Relaxed structures from a DFT study of As on In's site at the coherent twin boundary on (111) in InAs (F-43m)

They can include metastable forms and reference structures, such as a clean host or a free molecule. Learned potentials proposed many of the starting structures, and made any amorphous part.

A guest at one site (As121In119), relaxed in r2SCAN:
240
Lattice="12.9594 -7.4821 0 0 14.9643 0 0 0 35.287" pbc="T T T"
As 6.481 -3.741 2.635
As 10.799 -3.742 2.636
As 0.002 0 2.624
As 4.323 0.001 2.636
As 8.642 -0.001 2.634
As 2.165 3.74 2.636
As 6.484 3.741 2.634
As 10.803 3.739 2.636
As 0.002 7.48 2.634
As 4.322 7.481 2.634
As 8.641 7.483 2.637
As 2.161 11.221 2.636
In 8.64 -4.987 3.519
In 2.165 -1.249 3.513
In 6.483 -1.247 3.517
In 10.801 -1.246 3.517
In 0.002 2.498 3.514
In 4.325 2.495 3.519
In 8.642 2.493 3.517
In 2.163 6.235 3.517
In 6.481 6.235 3.517
In 10.799 6.233 3.514
In 0.003 9.972 3.519
In 4.323 9.975 3.517
As 8.642 -4.989 6.162
As 2.162 -1.247 6.159
As 6.482 -1.248 6.161
As 10.802 -1.248 6.161
As 0.003 2.493 6.159
As 4.322 2.494 6.162
As 8.642 2.494 6.161
As 2.162 6.234 6.161
As 6.483 6.234 6.161
As 10.802 6.235 6.159
As 0.003 9.975 6.162
As 4.322 9.976 6.161
In 10.803 -6.236 7.047
In 4.322 -2.494 7.049
In 8.642 -2.494 7.048
In 2.162 1.246 7.047
In 6.483 1.247 7.048
In 10.802 1.246 7.048
In 0.003 4.987 7.049
In 4.323 4.988 7.048
In 8.643 4.988 7.049
In 2.163 8.728 7.048
In 6.482 8.729 7.048
In 0.003 12.471 7.047
As 10.801 -6.236 9.701
As 4.322 -2.495 9.703
As 8.642 -2.495 9.702
As 2.162 1.246 9.701
As 6.482 1.246 9.702
As 10.801 1.246 9.702
As 0.002 4.988 9.703
As 4.322 4.987 9.702
As 8.641 4.987 9.703
As 2.162 8.728 9.702
As 6.481 8.728 9.702
As 0.002 12.469 9.701
In 8.641 -4.989 10.582
In 2.161 -1.248 10.582
In 6.482 -1.248 10.583
In 10.801 -1.248 10.583
In 0.002 2.493 10.582
In 4.321 2.493 10.582
In 8.641 2.493 10.583
In 2.162 6.234 10.583
In 6.481 6.234 10.583
In 10.801 6.234 10.582
In 0.002 9.975 10.582
In 4.322 9.975 10.583
As 8.642 -4.989 13.226
As 2.162 -1.248 13.226
As 6.482 -1.248 13.227
As 10.801 -1.248 13.227
As 0.002 2.493 13.226
As 4.322 2.493 13.226
As 8.642 2.493 13.227
As 2.162 6.235 13.227
As 6.481 6.235 13.227
As 10.802 6.234 13.226
As 0.002 9.975 13.226
As 4.322 9.975 13.227
In 6.481 -3.742 14.107
In 10.801 -3.742 14.107
In 0.002 -0.001 14.107
In 4.321 -0.001 14.107
In 8.641 -0.001 14.108
In 2.162 3.74 14.107
In 6.481 3.74 14.107
In 10.801 3.74 14.107
In 0.002 7.481 14.107
In 4.321 7.481 14.108
In 8.642 7.481 14.107
In 2.162 11.222 14.107
As 6.481 -3.742 16.752
As 10.801 -3.742 16.752
As 0.002 -0.001 16.752
As 4.322 -0.001 16.752
As 8.641 -0.001 16.753
As 2.162 3.74 16.752
As 6.482 3.74 16.752
As 10.801 3.74 16.752
As 0.002 7.481 16.752
As 4.322 7.481 16.753
As 8.642 7.481 16.752
As 2.162 11.222 16.752
In 10.801 -6.236 17.633
In 4.321 -2.495 17.633
In 8.641 -2.496 17.633
In 2.161 1.246 17.633
In 6.481 1.246 17.633
In 10.801 1.246 17.633
In 0.001 4.987 17.633
In 4.321 4.987 17.633
In 8.641 4.987 17.633
In 2.161 8.728 17.633
In 6.481 8.728 17.633
In 0.001 12.469 17.633
As 10.801 -6.236 20.279
As 4.321 -2.495 20.278
As 8.641 -2.496 20.278
As 2.162 1.246 20.279
As 6.481 1.246 20.278
As 10.802 1.246 20.278
As 0.002 4.987 20.279
As 4.322 4.987 20.278
As 8.641 4.987 20.279
As 2.161 8.728 20.278
As 6.482 8.728 20.278
As 0.002 12.469 20.279
In 8.641 -4.99 21.16
In 2.161 -1.248 21.159
In 6.481 -1.248 21.159
In 10.801 -1.249 21.159
In 0.001 2.492 21.159
In 4.321 2.493 21.16
In 8.641 2.493 21.159
In 2.161 6.234 21.159
In 6.481 6.234 21.159
In 10.801 6.234 21.159
In 0.001 9.975 21.16
In 4.321 9.975 21.159
As 8.641 -4.989 23.804
As 2.161 -1.248 23.803
As 6.481 -1.248 23.803
As 10.801 -1.249 23.803
As 0.002 2.493 23.803
As 4.321 2.493 23.804
As 8.642 2.492 23.803
As 2.162 6.234 23.803
As 6.481 6.234 23.803
As 10.801 6.234 23.804
As 0.002 9.975 23.804
As 4.321 9.975 23.803
In 6.48 -3.742 24.689
In 10.801 -3.743 24.69
In 0.001 -0.002 24.69
In 4.321 -0.002 24.69
In 8.641 -0.002 24.689
In 2.161 3.74 24.69
In 6.482 3.74 24.688
In 10.801 3.74 24.69
In 0.001 7.48 24.689
In 4.321 7.481 24.689
In 8.641 7.48 24.69
In 2.161 11.222 24.69
As 6.481 -3.742 27.343
As 10.802 -3.742 27.344
As 0.002 -0.001 27.344
As 4.322 -0.001 27.344
As 8.642 -0.001 27.344
As 2.162 3.739 27.344
As 6.483 3.74 27.342
As 10.802 3.74 27.344
As 0.002 7.48 27.342
As 4.322 7.481 27.343
As 8.642 7.481 27.344
As 2.162 11.222 27.344
In 8.641 -4.989 28.225
In 2.163 -1.248 28.224
In 6.482 -1.248 28.224
In 10.802 -1.248 28.224
In 0.003 2.493 28.223
In 4.324 2.494 28.224
In 8.642 2.493 28.224
In 2.162 6.234 28.224
In 6.482 6.234 28.224
In 10.802 6.234 28.223
In 0.003 9.974 28.224
In 4.322 9.975 28.224
As 8.643 -4.99 30.87
As 2.164 -1.25 30.869
As 6.483 -1.248 30.868
As 10.8 -1.247 30.868
As 0.002 2.495 30.869
As 4.321 2.492 30.869
As 8.641 2.491 30.868
As 2.163 6.235 30.868
As 6.48 6.234 30.868
As 10.799 6.232 30.869
As 0.002 9.976 30.869
As 4.322 9.973 30.869
In 10.806 -6.239 31.748
In 4.325 -2.497 31.748
In 2.159 1.244 31.747
In 0.002 4.99 31.748
In 4.322 4.985 31.75
In 8.639 4.985 31.748
In 0.002 12.473 31.747
In 8.642 -2.496 31.75
In 6.48 1.246 31.75
In 10.803 1.247 31.75
In 2.161 8.729 31.75
In 6.484 8.728 31.75
As 10.812 -6.243 34.4
As 4.322 -2.496 34.394
As 8.644 -2.497 34.395
As 2.153 1.242 34.398
As 6.48 1.245 34.395
As 10.803 1.248 34.395
As 0.002 4.988 34.393
As 4.321 4.985 34.395
As 8.64 4.986 34.393
As 2.162 8.73 34.395
As 6.485 8.728 34.395
As 0.001 12.48 34.399
In 6.484 -3.743 35.276
In 10.806 -3.741 35.279
As 0.003 -0.001 35.276
In 4.321 -0.004 35.279
In 8.642 -0.002 35.274
In 2.159 3.742 35.279
In 6.48 3.738 35.276
In 10.798 3.742 35.279
In 0.003 7.484 35.275
In 4.322 7.481 35.274
In 8.642 7.477 35.28
In 2.164 11.225 35.279
